Relaxed structures: ReCl6

Biaxial strain was applied to ReCl6 in the (0001) plane. Positive strain is tensile. The atoms and the rest of the lattice relaxed, so that the only stress is the imposed one.

ReCl6 (P-31m), -2% biaxial strain in the (0001) plane, spin-polarized, relaxed in r2SCAN+rVV10 (VASP):
{"group": "P-31m", "cell": {"a": 5.802, "c": 5.467}, "sites": [["Cl", "6k", 0, 0.3202, 0.2418], ["Re", "1a", 0, 0, 0]]}

ReCl6 (P-31m), -2% biaxial strain in the (0001) plane, spin-polarized, relaxed in rev-vdW-DF2 (VASP):
{"group": "P-31m", "cell": {"a": 5.813, "c": 5.456}, "sites": [["Cl", "6k", 0, 0.3211, 0.2433], ["Re", "1a", 0, 0, 0]]}

ReCl6 (P-31m), -1% biaxial strain in the (0001) plane, spin-polarized, relaxed in r2SCAN+rVV10 (VASP):
{"group": "P-31m", "cell": {"a": 5.862, "c": 5.45}, "sites": [["Cl", "6k", 0, 0.3177, 0.242], ["Re", "1a", 0, 0, 0]]}

ReCl6 (P-31m), -1% biaxial strain in the (0001) plane, spin-polarized, relaxed in rev-vdW-DF2 (VASP):
{"group": "P-31m", "cell": {"a": 5.872, "c": 5.44}, "sites": [["Cl", "6k", 0, 0.3185, 0.2435], ["Re", "1a", 0, 0, 0]]}

ReCl6 (P-31m), +1% biaxial strain in the (0001) plane, spin-polarized, relaxed in r2SCAN+rVV10 (VASP):
{"group": "P-31m", "cell": {"a": 5.98, "c": 5.422}, "sites": [["Cl", "6k", 0, 0.3125, 0.2424], ["Re", "1a", 0, 0, 0]]}

ReCl6 (P-31m), +1% biaxial strain in the (0001) plane, spin-polarized, relaxed in rev-vdW-DF2 (VASP):
{"group": "P-31m", "cell": {"a": 5.991, "c": 5.414}, "sites": [["Cl", "6k", 0, 0.3132, 0.2439], ["Re", "1a", 0, 0, 0]]}

ReCl6 (P-31m), +2% biaxial strain in the (0001) plane, spin-polarized, relaxed in r2SCAN+rVV10 (VASP):
{"group": "P-31m", "cell": {"a": 6.039, "c": 5.411}, "sites": [["Cl", "6k", 0, 0.3098, 0.2426], ["Re", "1a", 0, 0, 0]]}

ReCl6 (P-31m), +2% biaxial strain in the (0001) plane, spin-polarized, relaxed in rev-vdW-DF2 (VASP):
{"group": "P-31m", "cell": {"a": 6.05, "c": 5.403}, "sites": [["Cl", "6k", 0, 0.3105, 0.2441], ["Re", "1a", 0, 0, 0]]}

ReCl6 (P-31m), +2% biaxial strain in the (0001) plane, other dimensions held, spin-polarized, relaxed in r2SCAN+rVV10 (VASP):
{"group": "P-31m", "cell": {"a": 6.039, "c": 5.435}, "sites": [["Cl", "6k", 0, 0.3097, 0.2418], ["Re", "1a", 0, 0, 0]]}

ReCl6 (P-31m), +2% biaxial strain in the (0001) plane, other dimensions held, spin-polarized, relaxed in rev-vdW-DF2 (VASP):
{"group": "P-31m", "cell": {"a": 6.05, "c": 5.427}, "sites": [["Cl", "6k", 0, 0.3104, 0.2433], ["Re", "1a", 0, 0, 0]]}
